Relaxed structures from a DFT study of these cases:
- the reaction BuSH → SBu* + H* (by S-H scission, on the surface's metal atoms; BuSH = butanethiol) on bare TiN(100)
- the reaction BuSH → SH* + C4H9* (BuSH = butanethiol) on bare TiN(100)
- the reaction BuSH → SBu* + H* (by S-H scission, with the H going to the surface's N; BuSH = butanethiol) on bare TiN(100)
- butanethiol adsorbed on bare TiN(100)

They can include metastable forms and reference structures, such as a clean host or a free molecule. Learned potentials proposed many of the starting structures, and made any amorphous part.

A slab (C4H10N52STi52), relaxed in r2SCAN+rVV10 with the first 52 atoms held:
119
Lattice="10.77 0 0 0 10.77 0 0 0 27.5" pbc="T T F"
N 0 0 6
Ti 2.071 0.414 6
N 4.142 0.828 6
Ti 6.214 1.243 6
N 8.285 1.657 6
Ti 10.356 2.071 6
N 1.657 2.485 6
Ti 3.728 2.9 6
N 5.799 3.314 6
Ti 7.87 3.728 6
N 9.942 4.142 6
Ti 1.243 4.557 6
N 3.314 4.971 6
Ti 5.385 5.385 6
N 7.456 5.799 6
Ti 9.527 6.214 6
N 0.828 6.628 6
Ti 2.9 7.042 6
N 4.971 7.456 6
Ti 7.042 7.87 6
N 9.113 8.285 6
Ti 0.414 8.699 6
N 2.485 9.113 6
Ti 4.557 9.527 6
N 6.628 9.942 6
Ti 8.699 10.356 6
Ti 0 0 8.112
N 2.071 0.414 8.112
Ti 4.142 0.828 8.112
N 6.214 1.243 8.112
Ti 8.285 1.657 8.112
N 10.356 2.071 8.112
Ti 1.657 2.485 8.112
N 3.728 2.9 8.112
Ti 5.799 3.314 8.112
N 7.87 3.728 8.112
Ti 9.942 4.142 8.112
N 1.243 4.557 8.112
Ti 3.314 4.971 8.112
N 5.385 5.385 8.112
Ti 7.456 5.799 8.112
N 9.527 6.214 8.112
Ti 0.828 6.628 8.112
N 2.9 7.042 8.112
Ti 4.971 7.456 8.112
N 7.042 7.87 8.112
Ti 9.113 8.285 8.112
N 0.414 8.699 8.112
Ti 2.485 9.113 8.112
N 4.557 9.527 8.112
Ti 6.628 9.942 8.112
N 8.699 10.356 8.112
Ti 2.07 0.415 10.23
N 4.142 0.827 10.241
Ti 6.213 1.243 10.225
N 8.285 1.655 10.24
Ti 10.357 2.066 10.227
N 1.656 2.486 10.239
Ti 3.727 2.898 10.227
N 5.8 3.314 10.24
Ti 7.87 3.733 10.223
N 9.941 4.145 10.243
Ti 1.243 4.555 10.228
N 3.314 4.971 10.24
Ti 5.386 5.385 10.227
N 7.457 5.8 10.243
Ti 9.525 6.232 10.238
N 0.827 6.627 10.243
Ti 2.894 7.04 10.223
N 4.973 7.456 10.243
Ti 7.06 7.872 10.239
N 9.113 8.286 10.239
Ti 0.397 8.696 10.24
N 2.483 9.112 10.241
Ti 4.559 9.527 10.221
N 6.629 9.941 10.242
Ti 8.703 10.341 10.238
N 0 10.768 10.234
Ti 0.004 0.004 12.231
Ti 4.142 0.828 12.236
Ti 8.282 1.662 12.231
Ti 1.657 2.487 12.238
Ti 5.798 3.312 12.236
Ti 9.942 4.143 12.236
Ti 3.317 4.97 12.236
Ti 7.453 5.793 12.236
Ti 0.833 6.624 12.239
Ti 4.969 7.456 12.236
Ti 2.489 9.11 12.233
Ti 6.621 9.943 12.234
Ti 9.117 8.285 12.315
N 2.074 0.414 12.39
N 6.213 1.243 12.396
N 10.356 2.072 12.389
N 3.729 2.899 12.394
N 7.869 3.727 12.393
N 1.244 4.555 12.393
N 5.384 5.383 12.393
N 9.531 6.2 12.39
N 2.902 7.041 12.393
N 7.029 7.869 12.39
N 0.43 8.699 12.383
N 4.556 9.528 12.392
N 8.697 10.369 12.382
H 0.251 10.336 14.627
H 1.657 1.619 14.859
H 8.476 10.52 14.947
S 9.185 8.228 14.998
H 9.909 1.764 15.084
H 7.888 7.94 15.217
C 9.136 9.954 15.608
C 10.535 10.546 15.594
C 10.531 1.28 15.846
C 1.161 1.875 15.803
H 1.139 2.962 15.894
H 0.394 10.036 16.332
H 1.788 1.48 16.605
H 8.728 9.946 16.62
H 10.063 1.487 16.815

A slab (C4H10N52STi52), relaxed in r2SCAN+rVV10 with the first 52 atoms held:
119
Lattice="10.77 0 0 0 10.77 0 0 0 27.5" pbc="T T F"
N 0 0 6
Ti 2.071 0.414 6
N 4.142 0.828 6
Ti 6.214 1.243 6
N 8.285 1.657 6
Ti 10.356 2.071 6
N 1.657 2.485 6
Ti 3.728 2.9 6
N 5.799 3.314 6
Ti 7.87 3.728 6
N 9.942 4.142 6
Ti 1.243 4.557 6
N 3.314 4.971 6
Ti 5.385 5.385 6
N 7.456 5.799 6
Ti 9.527 6.214 6
N 0.828 6.628 6
Ti 2.9 7.042 6
N 4.971 7.456 6
Ti 7.042 7.87 6
N 9.113 8.285 6
Ti 0.414 8.699 6
N 2.485 9.113 6
Ti 4.557 9.527 6
N 6.628 9.942 6
Ti 8.699 10.356 6
Ti 0 0 8.112
N 2.071 0.414 8.112
Ti 4.142 0.828 8.112
N 6.214 1.243 8.112
Ti 8.285 1.657 8.112
N 10.356 2.071 8.112
Ti 1.657 2.485 8.112
N 3.728 2.9 8.112
Ti 5.799 3.314 8.112
N 7.87 3.728 8.112
Ti 9.942 4.142 8.112
N 1.243 4.557 8.112
Ti 3.314 4.971 8.112
N 5.385 5.385 8.112
Ti 7.456 5.799 8.112
N 9.527 6.214 8.112
Ti 0.828 6.628 8.112
N 2.9 7.042 8.112
Ti 4.971 7.456 8.112
N 7.042 7.87 8.112
Ti 9.113 8.285 8.112
N 0.414 8.699 8.112
Ti 2.485 9.113 8.112
N 4.557 9.527 8.112
Ti 6.628 9.942 8.112
N 8.699 10.356 8.112
Ti 2.072 0.413 10.226
N 4.142 0.828 10.241
Ti 6.214 1.243 10.225
N 8.286 1.654 10.243
Ti 10.356 2.067 10.225
N 1.656 2.485 10.24
Ti 3.727 2.9 10.227
N 5.8 3.314 10.24
Ti 7.871 3.732 10.223
N 9.941 4.144 10.242
Ti 1.243 4.557 10.227
N 3.313 4.971 10.24
Ti 5.385 5.386 10.228
N 7.457 5.8 10.238
Ti 9.525 6.23 10.237
N 0.827 6.627 10.243
Ti 2.896 7.042 10.226
N 4.973 7.457 10.239
Ti 7.058 7.873 10.238
N 9.113 8.285 10.238
Ti 0.397 8.694 10.241
N 2.483 9.112 10.243
Ti 4.559 9.526 10.225
N 6.629 9.941 10.239
Ti 8.703 10.339 10.237
N 0 10.768 10.242
Ti 0.004 0.005 12.234
Ti 4.141 0.829 12.236
Ti 8.285 1.661 12.236
Ti 1.657 2.487 12.236
Ti 5.799 3.31 12.233
Ti 9.942 4.141 12.235
Ti 3.315 4.97 12.236
Ti 7.453 5.793 12.231
Ti 0.832 6.625 12.239
Ti 4.968 7.457 12.233
Ti 2.486 9.113 12.237
Ti 6.624 9.948 12.23
Ti 9.113 8.276 12.312
N 2.072 0.416 12.392
N 6.213 1.244 12.392
N 10.357 2.072 12.393
N 3.729 2.9 12.395
N 7.87 3.726 12.394
N 1.244 4.554 12.392
N 5.385 5.385 12.388
N 9.531 6.199 12.381
N 2.901 7.04 12.395
N 7.029 7.869 12.377
N 0.427 8.703 12.396
N 4.556 9.529 12.397
N 8.695 10.367 12.389
H 7.163 6.321 14.761
H 4.944 7.408 14.942
H 6.886 8.887 14.882
S 9.196 8.235 14.993
H 5.051 4.898 15.052
H 9.47 9.539 15.183
C 7.468 8.288 15.587
C 6.899 6.881 15.669
C 5.382 6.892 15.811
C 4.793 5.496 15.931
H 3.704 5.529 16.007
H 7.357 6.34 16.502
H 7.454 8.772 16.565
H 5.101 7.499 16.679
H 5.176 4.981 16.815

A slab (C4H10N52STi52), relaxed in r2SCAN+rVV10 with the first 52 atoms held:
119
Lattice="10.77 0 0 0 10.77 0 0 0 27.5" pbc="T T F"
N 0 0 6
Ti 2.071 0.414 6
N 4.142 0.828 6
Ti 6.214 1.243 6
N 8.285 1.657 6
Ti 10.356 2.071 6
N 1.657 2.485 6
Ti 3.728 2.9 6
N 5.799 3.314 6
Ti 7.87 3.728 6
N 9.942 4.142 6
Ti 1.243 4.557 6
N 3.314 4.971 6
Ti 5.385 5.385 6
N 7.456 5.799 6
Ti 9.527 6.214 6
N 0.828 6.628 6
Ti 2.9 7.042 6
N 4.971 7.456 6
Ti 7.042 7.87 6
N 9.113 8.285 6
Ti 0.414 8.699 6
N 2.485 9.113 6
Ti 4.557 9.527 6
N 6.628 9.942 6
Ti 8.699 10.356 6
Ti 0 0 8.112
N 2.071 0.414 8.112
Ti 4.142 0.828 8.112
N 6.214 1.243 8.112
Ti 8.285 1.657 8.112
N 10.356 2.071 8.112
Ti 1.657 2.485 8.112
N 3.728 2.9 8.112
Ti 5.799 3.314 8.112
N 7.87 3.728 8.112
Ti 9.942 4.142 8.112
N 1.243 4.557 8.112
Ti 3.314 4.971 8.112
N 5.385 5.385 8.112
Ti 7.456 5.799 8.112
N 9.527 6.214 8.112
Ti 0.828 6.628 8.112
N 2.9 7.042 8.112
Ti 4.971 7.456 8.112
N 7.042 7.87 8.112
Ti 9.113 8.285 8.112
N 0.414 8.699 8.112
Ti 2.485 9.113 8.112
N 4.557 9.527 8.112
Ti 6.628 9.942 8.112
N 8.699 10.356 8.112
Ti 2.072 0.413 10.226
N 4.143 0.828 10.241
Ti 6.214 1.246 10.226
N 8.285 1.655 10.243
Ti 10.355 2.066 10.223
N 1.656 2.485 10.24
Ti 3.729 2.899 10.227
N 5.8 3.315 10.239
Ti 7.87 3.733 10.227
N 9.941 4.145 10.242
Ti 1.242 4.556 10.225
N 3.313 4.972 10.241
Ti 5.386 5.385 10.229
N 7.456 5.801 10.234
Ti 9.523 6.231 10.238
N 0.827 6.628 10.243
Ti 2.897 7.044 10.222
N 4.973 7.458 10.241
Ti 7.059 7.872 10.242
N 9.113 8.284 10.239
Ti 0.396 8.696 10.243
N 2.482 9.112 10.243
Ti 4.559 9.528 10.222
N 6.629 9.942 10.243
Ti 8.702 10.338 10.237
N 0 10.768 10.243
Ti 0.002 0.004 12.239
Ti 4.141 0.829 12.236
Ti 8.286 1.659 12.235
Ti 1.658 2.486 12.235
Ti 5.798 3.313 12.237
Ti 9.945 4.139 12.234
Ti 3.314 4.97 12.235
Ti 7.454 5.797 12.231
Ti 0.835 6.623 12.236
Ti 4.967 7.458 12.231
Ti 2.486 9.113 12.237
Ti 6.622 9.949 12.235
Ti 9.112 8.283 12.315
N 2.073 0.416 12.391
N 6.213 1.244 12.394
N 10.357 2.072 12.391
N 3.728 2.9 12.394
N 7.872 3.727 12.39
N 1.245 4.555 12.393
N 5.384 5.385 12.389
N 9.534 6.201 12.38
N 2.901 7.041 12.393
N 7.028 7.868 12.389
N 0.428 8.701 12.396
N 4.555 9.529 12.395
N 8.695 10.371 12.379
H 7.946 5.843 14.596
H 6.586 3.731 14.849
H 6.825 8.119 15.034
S 9.146 8.443 14.987
H 5.503 6.008 15.097
H 9.983 7.46 15.373
C 7.585 6.176 15.581
C 7.617 7.692 15.654
C 6.17 4.089 15.798
C 6.194 5.61 15.849
H 5.155 3.701 15.896
H 8.306 5.758 16.294
H 6.778 3.652 16.594
H 7.482 8.04 16.679
H 5.838 5.96 16.824

A slab (C4H10N52STi52), relaxed in r2SCAN+rVV10 with the first 52 atoms held:
119
Lattice="10.77 0 0 0 10.77 0 0 0 27.5" pbc="T T F"
N 0 0 6
Ti 2.071 0.414 6
N 4.142 0.828 6
Ti 6.214 1.243 6
N 8.285 1.657 6
Ti 10.356 2.071 6
N 1.657 2.485 6
Ti 3.728 2.9 6
N 5.799 3.314 6
Ti 7.87 3.728 6
N 9.942 4.142 6
Ti 1.243 4.557 6
N 3.314 4.971 6
Ti 5.385 5.385 6
N 7.456 5.799 6
Ti 9.527 6.214 6
N 0.828 6.628 6
Ti 2.9 7.042 6
N 4.971 7.456 6
Ti 7.042 7.87 6
N 9.113 8.285 6
Ti 0.414 8.699 6
N 2.485 9.113 6
Ti 4.557 9.527 6
N 6.628 9.942 6
Ti 8.699 10.356 6
Ti 0 0 8.112
N 2.071 0.414 8.112
Ti 4.142 0.828 8.112
N 6.214 1.243 8.112
Ti 8.285 1.657 8.112
N 10.356 2.071 8.112
Ti 1.657 2.485 8.112
N 3.728 2.9 8.112
Ti 5.799 3.314 8.112
N 7.87 3.728 8.112
Ti 9.942 4.142 8.112
N 1.243 4.557 8.112
Ti 3.314 4.971 8.112
N 5.385 5.385 8.112
Ti 7.456 5.799 8.112
N 9.527 6.214 8.112
Ti 0.828 6.628 8.112
N 2.9 7.042 8.112
Ti 4.971 7.456 8.112
N 7.042 7.87 8.112
Ti 9.113 8.285 8.112
N 0.414 8.699 8.112
Ti 2.485 9.113 8.112
N 4.557 9.527 8.112
Ti 6.628 9.942 8.112
N 8.699 10.356 8.112
Ti 2.072 0.414 10.226
N 4.142 0.828 10.24
Ti 6.213 1.243 10.228
N 8.285 1.655 10.242
Ti 10.356 2.067 10.224
N 1.656 2.485 10.24
Ti 3.728 2.9 10.226
N 5.8 3.314 10.241
Ti 7.87 3.732 10.223
N 9.941 4.144 10.242
Ti 1.243 4.557 10.226
N 3.314 4.971 10.241
Ti 5.385 5.385 10.226
N 7.457 5.8 10.243
Ti 9.524 6.23 10.236
N 0.827 6.627 10.244
Ti 2.895 7.042 10.225
N 4.974 7.456 10.239
Ti 7.061 7.873 10.241
N 9.114 8.285 10.24
Ti 0.397 8.694 10.242
N 2.482 9.113 10.244
Ti 4.56 9.527 10.223
N 6.629 9.941 10.237
Ti 8.703 10.34 10.236
N 0.001 10.768 10.244
Ti 0.004 0.005 12.236
Ti 4.139 0.83 12.235
Ti 8.286 1.663 12.233
Ti 1.657 2.487 12.236
Ti 5.798 3.312 12.237
Ti 9.942 4.142 12.235
Ti 3.316 4.97 12.236
Ti 7.454 5.791 12.237
Ti 0.832 6.624 12.239
Ti 4.969 7.455 12.23
Ti 2.488 9.115 12.238
Ti 6.621 9.948 12.227
Ti 9.111 8.277 12.317
N 2.073 0.417 12.395
N 6.213 1.243 12.398
N 10.357 2.072 12.394
N 3.728 2.9 12.393
N 7.87 3.726 12.392
N 1.244 4.555 12.392
N 5.384 5.384 12.393
N 9.53 6.199 12.381
N 2.901 7.041 12.393
N 7.028 7.868 12.382
N 0.427 8.703 12.393
N 4.556 9.528 12.389
N 8.696 10.368 12.382
H 6.355 8.088 14.82
H 7.802 10.215 14.858
S 9.15 8.24 15.003
H 3.85 8.365 15.075
H 5.363 10.363 15.091
H 10.208 9.057 15.171
C 7.864 9.403 15.59
C 6.533 8.677 15.727
C 5.373 9.649 15.924
C 4.03 8.935 15.992
H 3.207 9.644 16.107
H 8.188 9.818 16.545
H 6.582 7.967 16.559
H 3.992 8.235 16.83
H 5.534 10.238 16.834

A slab (C4H10N52STi52), relaxed in r2SCAN+rVV10 with the first 52 atoms held:
119
Lattice="10.77 0 0 0 10.77 0 0 0 27.5" pbc="T T F"
N 0 0 6
Ti 2.071 0.414 6
N 4.142 0.828 6
Ti 6.214 1.243 6
N 8.285 1.657 6
Ti 10.356 2.071 6
N 1.657 2.485 6
Ti 3.728 2.9 6
N 5.799 3.314 6
Ti 7.87 3.728 6
N 9.942 4.142 6
Ti 1.243 4.557 6
N 3.314 4.971 6
Ti 5.385 5.385 6
N 7.456 5.799 6
Ti 9.527 6.214 6
N 0.828 6.628 6
Ti 2.9 7.042 6
N 4.971 7.456 6
Ti 7.042 7.87 6
N 9.113 8.285 6
Ti 0.414 8.699 6
N 2.485 9.113 6
Ti 4.557 9.527 6
N 6.628 9.942 6
Ti 8.699 10.356 6
Ti 0 0 8.112
N 2.071 0.414 8.112
Ti 4.142 0.828 8.112
N 6.214 1.243 8.112
Ti 8.285 1.657 8.112
N 10.356 2.071 8.112
Ti 1.657 2.485 8.112
N 3.728 2.9 8.112
Ti 5.799 3.314 8.112
N 7.87 3.728 8.112
Ti 9.942 4.142 8.112
N 1.243 4.557 8.112
Ti 3.314 4.971 8.112
N 5.385 5.385 8.112
Ti 7.456 5.799 8.112
N 9.527 6.214 8.112
Ti 0.828 6.628 8.112
N 2.9 7.042 8.112
Ti 4.971 7.456 8.112
N 7.042 7.87 8.112
Ti 9.113 8.285 8.112
N 0.414 8.699 8.112
Ti 2.485 9.113 8.112
N 4.557 9.527 8.112
Ti 6.628 9.942 8.112
N 8.699 10.356 8.112
Ti 2.072 0.414 10.223
N 4.143 0.829 10.24
Ti 6.214 1.243 10.227
N 8.285 1.654 10.243
Ti 10.353 2.071 10.22
N 1.655 2.487 10.24
Ti 3.727 2.903 10.228
N 5.798 3.315 10.241
Ti 7.867 3.731 10.222
N 9.939 4.146 10.241
Ti 1.242 4.562 10.232
N 3.312 4.973 10.239
Ti 5.38 5.386 10.227
N 7.455 5.8 10.245
Ti 9.528 6.231 10.242
N 0.827 6.629 10.233
Ti 2.891 7.042 10.23
N 4.972 7.457 10.243
Ti 7.059 7.874 10.235
N 9.113 8.285 10.238
Ti 0.396 8.692 10.239
N 2.482 9.113 10.243
Ti 4.562 9.527 10.223
N 6.629 9.941 10.243
Ti 8.7 10.337 10.243
N 0 10.769 10.241
Ti 0.006 0.009 12.231
Ti 4.14 0.83 12.236
Ti 8.285 1.658 12.237
Ti 1.657 2.486 12.233
Ti 5.798 3.313 12.237
Ti 9.937 4.138 12.23
Ti 3.314 4.974 12.239
Ti 7.449 5.793 12.238
Ti 0.831 6.632 12.24
Ti 4.969 7.458 12.235
Ti 2.489 9.118 12.234
Ti 6.623 9.944 12.24
Ti 9.112 8.274 12.313
N 2.073 0.418 12.391
N 6.212 1.244 12.392
N 10.357 2.072 12.392
N 3.726 2.901 12.395
N 7.868 3.726 12.394
N 1.24 4.553 12.386
N 5.383 5.385 12.395
N 9.524 6.198 12.384
N 2.9 7.045 12.393
N 7.028 7.867 12.382
N 0.427 8.707 12.377
N 4.556 9.53 12.393
N 8.698 10.369 12.397
H 0.293 6.181 14.464
H 2.348 4.71 14.872
S 9.043 8.494 14.976
H 1.112 7.632 15.081
H 9.978 9.458 15.097
H 3.213 6.166 15.385
C 0.503 6.769 15.369
C 2.573 5.35 15.732
C 9.942 7.227 15.942
H 9.243 6.39 16.013
C 1.281 5.884 16.34
H 3.139 4.755 16.45
H 0.647 5.047 16.652
H 10.067 7.631 16.95
H 1.505 6.458 17.246

A slab (C4H10N52STi52), relaxed in r2SCAN+rVV10 with the first 52 atoms held:
119
Lattice="10.77 0 0 0 10.77 0 0 0 27.5" pbc="T T F"
N 0 0 6
Ti 2.071 0.414 6
N 4.142 0.828 6
Ti 6.214 1.243 6
N 8.285 1.657 6
Ti 10.356 2.071 6
N 1.657 2.485 6
Ti 3.728 2.9 6
N 5.799 3.314 6
Ti 7.87 3.728 6
N 9.942 4.142 6
Ti 1.243 4.557 6
N 3.314 4.971 6
Ti 5.385 5.385 6
N 7.456 5.799 6
Ti 9.527 6.214 6
N 0.828 6.628 6
Ti 2.9 7.042 6
N 4.971 7.456 6
Ti 7.042 7.87 6
N 9.113 8.285 6
Ti 0.414 8.699 6
N 2.485 9.113 6
Ti 4.557 9.527 6
N 6.628 9.942 6
Ti 8.699 10.356 6
Ti 0 0 8.112
N 2.071 0.414 8.112
Ti 4.142 0.828 8.112
N 6.214 1.243 8.112
Ti 8.285 1.657 8.112
N 10.356 2.071 8.112
Ti 1.657 2.485 8.112
N 3.728 2.9 8.112
Ti 5.799 3.314 8.112
N 7.87 3.728 8.112
Ti 9.942 4.142 8.112
N 1.243 4.557 8.112
Ti 3.314 4.971 8.112
N 5.385 5.385 8.112
Ti 7.456 5.799 8.112
N 9.527 6.214 8.112
Ti 0.828 6.628 8.112
N 2.9 7.042 8.112
Ti 4.971 7.456 8.112
N 7.042 7.87 8.112
Ti 9.113 8.285 8.112
N 0.414 8.699 8.112
Ti 2.485 9.113 8.112
N 4.557 9.527 8.112
Ti 6.628 9.942 8.112
N 8.699 10.356 8.112
Ti 2.07 0.411 10.224
N 4.142 0.827 10.241
Ti 6.213 1.242 10.226
N 8.285 1.658 10.24
Ti 10.356 2.076 10.224
N 1.656 2.488 10.243
Ti 3.727 2.898 10.224
N 5.799 3.315 10.241
Ti 7.871 3.729 10.227
N 9.941 4.144 10.242
Ti 1.238 4.575 10.24
N 3.312 4.971 10.239
Ti 5.382 5.388 10.227
N 7.459 5.8 10.243
Ti 9.543 6.216 10.239
N 0.829 6.628 10.238
Ti 2.885 7.04 10.238
N 4.968 7.455 10.236
Ti 7.043 7.87 10.226
N 9.114 8.285 10.244
Ti 0.418 8.682 10.239
N 2.485 9.112 10.238
Ti 4.557 9.524 10.229
N 6.629 9.941 10.24
Ti 8.7 10.356 10.226
N 0.001 10.768 10.243
Ti 0 0.001 12.236
Ti 4.142 0.83 12.236
Ti 8.285 1.655 12.236
Ti 1.656 2.482 12.236
Ti 5.801 3.313 12.236
Ti 9.938 4.138 12.239
Ti 3.32 4.964 12.228
Ti 7.455 5.798 12.236
Ti 4.975 7.457 12.236
Ti 9.107 8.289 12.237
Ti 2.487 9.118 12.231
Ti 6.627 9.942 12.235
Ti 0.826 6.633 12.312
N 2.072 0.416 12.393
N 6.214 1.243 12.394
N 10.355 2.07 12.393
N 3.729 2.897 12.393
N 7.869 3.727 12.392
N 1.248 4.543 12.39
N 5.386 5.382 12.397
N 9.513 6.211 12.387
N 2.912 7.04 12.372
N 7.042 7.873 12.394
N 0.411 8.711 12.392
N 4.556 9.528 12.394
N 8.697 10.358 12.393
H 4.931 7.1 14.707
H 2.764 8.317 14.688
H 2.974 5.72 14.981
S 0.729 6.401 14.976
H 0.376 7.616 15.441
H 5.029 8.715 15.403
C 2.438 6.423 15.627
C 4.623 7.713 15.57
C 3.1 7.793 15.588
H 2.763 8.388 16.444
H 2.424 6.003 16.633
C 5.232 7.099 16.824
H 6.322 7.103 16.768
H 4.916 6.063 16.961
H 4.939 7.66 17.715

A slab (C4H10N52STi52), relaxed in r2SCAN+rVV10 with the first 52 atoms held:
119
Lattice="10.77 0 0 0 10.77 0 0 0 27.5" pbc="T T F"
N 0 0 6
Ti 2.071 0.414 6
N 4.142 0.828 6
Ti 6.214 1.243 6
N 8.285 1.657 6
Ti 10.356 2.071 6
N 1.657 2.485 6
Ti 3.728 2.9 6
N 5.799 3.314 6
Ti 7.87 3.728 6
N 9.942 4.142 6
Ti 1.243 4.557 6
N 3.314 4.971 6
Ti 5.385 5.385 6
N 7.456 5.799 6
Ti 9.527 6.214 6
N 0.828 6.628 6
Ti 2.9 7.042 6
N 4.971 7.456 6
Ti 7.042 7.87 6
N 9.113 8.285 6
Ti 0.414 8.699 6
N 2.485 9.113 6
Ti 4.557 9.527 6
N 6.628 9.942 6
Ti 8.699 10.356 6
Ti 0 0 8.112
N 2.071 0.414 8.112
Ti 4.142 0.828 8.112
N 6.214 1.243 8.112
Ti 8.285 1.657 8.112
N 10.356 2.071 8.112
Ti 1.657 2.485 8.112
N 3.728 2.9 8.112
Ti 5.799 3.314 8.112
N 7.87 3.728 8.112
Ti 9.942 4.142 8.112
N 1.243 4.557 8.112
Ti 3.314 4.971 8.112
N 5.385 5.385 8.112
Ti 7.456 5.799 8.112
N 9.527 6.214 8.112
Ti 0.828 6.628 8.112
N 2.9 7.042 8.112
Ti 4.971 7.456 8.112
N 7.042 7.87 8.112
Ti 9.113 8.285 8.112
N 0.414 8.699 8.112
Ti 2.485 9.113 8.112
N 4.557 9.527 8.112
Ti 6.628 9.942 8.112
N 8.699 10.356 8.112
Ti 2.065 0.414 10.229
N 4.14 0.83 10.237
Ti 6.219 1.243 10.229
N 8.286 1.654 10.242
Ti 10.353 2.061 10.228
N 1.656 2.487 10.237
Ti 3.728 2.903 10.22
N 5.798 3.315 10.237
Ti 7.867 3.729 10.233
N 9.942 4.144 10.235
Ti 1.246 4.559 10.219
N 3.315 4.973 10.236
Ti 5.384 5.386 10.22
N 7.455 5.799 10.234
Ti 9.523 6.229 10.216
N 0.828 6.628 10.241
Ti 2.897 7.041 10.218
N 4.975 7.458 10.238
Ti 7.071 7.878 10.239
Ti 0.384 8.694 10.237
N 2.483 9.112 10.24
Ti 4.565 9.529 10.228
N 6.63 9.942 10.24
Ti 8.703 10.338 10.233
N 0 10.766 10.243
N 9.112 8.283 10.264
Ti 0.091 0.018 12.236
Ti 4.12 0.839 12.234
Ti 8.273 1.753 12.232
Ti 1.658 2.505 12.233
Ti 5.78 3.319 12.238
Ti 9.954 4.159 12.226
Ti 3.314 4.973 12.232
Ti 7.439 5.773 12.242
Ti 0.853 6.625 12.242
Ti 4.968 7.444 12.231
Ti 2.507 9.103 12.234
Ti 6.534 9.941 12.229
N 2.076 0.42 12.4
N 6.208 1.248 12.388
N 10.359 2.075 12.387
N 3.726 2.906 12.388
N 7.867 3.735 12.398
N 1.249 4.555 12.386
N 5.378 5.386 12.378
N 9.538 6.188 12.355
N 2.902 7.038 12.387
N 7.033 7.87 12.364
Ti 9.137 8.143 12.403
N 0.428 8.703 12.366
N 4.552 9.525 12.402
N 8.683 10.414 12.464
H 8.742 10.131 13.469
H 7.831 5.889 14.521
H 6.376 3.864 14.834
H 6.822 8.224 14.945
S 9.234 8.402 14.872
H 5.409 6.193 15.129
C 7.522 6.271 15.51
C 7.641 7.787 15.526
C 6.028 4.244 15.803
C 6.124 5.763 15.842
H 5.006 3.895 15.961
H 8.261 5.837 16.192
H 6.664 3.786 16.564
H 7.547 8.151 16.552
H 5.83 6.129 16.831

A slab (C4H10N52STi52), relaxed in r2SCAN+rVV10 with the first 52 atoms held:
119
Lattice="10.77 0 0 0 10.77 0 0 0 27.5" pbc="T T F"
N 0 0 6
Ti 2.071 0.414 6
N 4.142 0.828 6
Ti 6.214 1.243 6
N 8.285 1.657 6
Ti 10.356 2.071 6
N 1.657 2.485 6
Ti 3.728 2.9 6
N 5.799 3.314 6
Ti 7.87 3.728 6
N 9.942 4.142 6
Ti 1.243 4.557 6
N 3.314 4.971 6
Ti 5.385 5.385 6
N 7.456 5.799 6
Ti 9.527 6.214 6
N 0.828 6.628 6
Ti 2.9 7.042 6
N 4.971 7.456 6
Ti 7.042 7.87 6
N 9.113 8.285 6
Ti 0.414 8.699 6
N 2.485 9.113 6
Ti 4.557 9.527 6
N 6.628 9.942 6
Ti 8.699 10.356 6
Ti 0 0 8.112
N 2.071 0.414 8.112
Ti 4.142 0.828 8.112
N 6.214 1.243 8.112
Ti 8.285 1.657 8.112
N 10.356 2.071 8.112
Ti 1.657 2.485 8.112
N 3.728 2.9 8.112
Ti 5.799 3.314 8.112
N 7.87 3.728 8.112
Ti 9.942 4.142 8.112
N 1.243 4.557 8.112
Ti 3.314 4.971 8.112
N 5.385 5.385 8.112
Ti 7.456 5.799 8.112
N 9.527 6.214 8.112
Ti 0.828 6.628 8.112
N 2.9 7.042 8.112
Ti 4.971 7.456 8.112
N 7.042 7.87 8.112
Ti 9.113 8.285 8.112
N 0.414 8.699 8.112
Ti 2.485 9.113 8.112
N 4.557 9.527 8.112
Ti 6.628 9.942 8.112
N 8.699 10.356 8.112
N 10.765 0.002 10.239
Ti 2.075 0.424 10.211
Ti 6.197 1.243 10.236
N 8.286 1.661 10.247
Ti 10.371 2.099 10.245
Ti 3.714 2.888 10.215
N 5.807 3.318 10.243
Ti 7.91 3.732 10.227
N 9.948 4.139 10.242
Ti 1.219 4.535 10.238
N 3.312 4.968 10.242
Ti 5.396 5.387 10.227
N 7.461 5.799 10.245
Ti 9.536 6.18 10.233
N 0.829 6.62 10.246
Ti 2.899 7.038 10.221
N 4.97 7.46 10.241
Ti 7.041 7.875 10.232
N 9.112 8.28 10.244
Ti 0.409 8.691 10.23
N 2.482 9.111 10.236
Ti 4.551 9.545 10.24
N 6.623 9.946 10.246
Ti 8.69 10.366 10.223
N 4.137 0.832 10.268
N 1.66 2.482 10.276
N 2.034 0.355 12.246
Ti 8.286 1.663 12.244
Ti 5.804 3.321 12.231
Ti 3.32 4.981 12.23
Ti 7.465 5.796 12.244
Ti 0.824 6.623 12.245
Ti 4.972 7.457 12.238
Ti 9.107 8.291 12.236
Ti 2.48 9.105 12.228
Ti 6.612 9.953 12.247
Ti 10.76 10.759 12.233
N 3.762 2.952 12.276
Ti 4.121 0.857 12.37
N 6.209 1.254 12.394
N 10.364 2.057 12.378
Ti 1.693 2.458 12.38
N 7.866 3.727 12.357
N 1.263 4.553 12.378
N 5.393 5.393 12.387
N 9.527 6.224 12.363
N 2.901 7.04 12.384
N 7.041 7.874 12.39
N 0.407 8.69 12.388
N 4.547 9.531 12.404
N 8.69 10.357 12.381
Ti 9.964 4.128 12.476
H 9.912 4.144 14.229
H 0.217 0.634 14.525
S 2.992 1.681 14.582
H 2.409 10.114 14.708
H 8.846 10.17 15.13
C 2.179 0.224 15.325
H 0.293 9.011 15.373
C 0.675 0.352 15.49
C 0.024 9.852 16.025
H 0.446 1.207 16.135
C 9.278 9.968 16.115
H 2.65 0.049 16.296
H 8.828 9.051 16.499
H 8.984 0.018 16.775
H 0.441 9.622 17.01
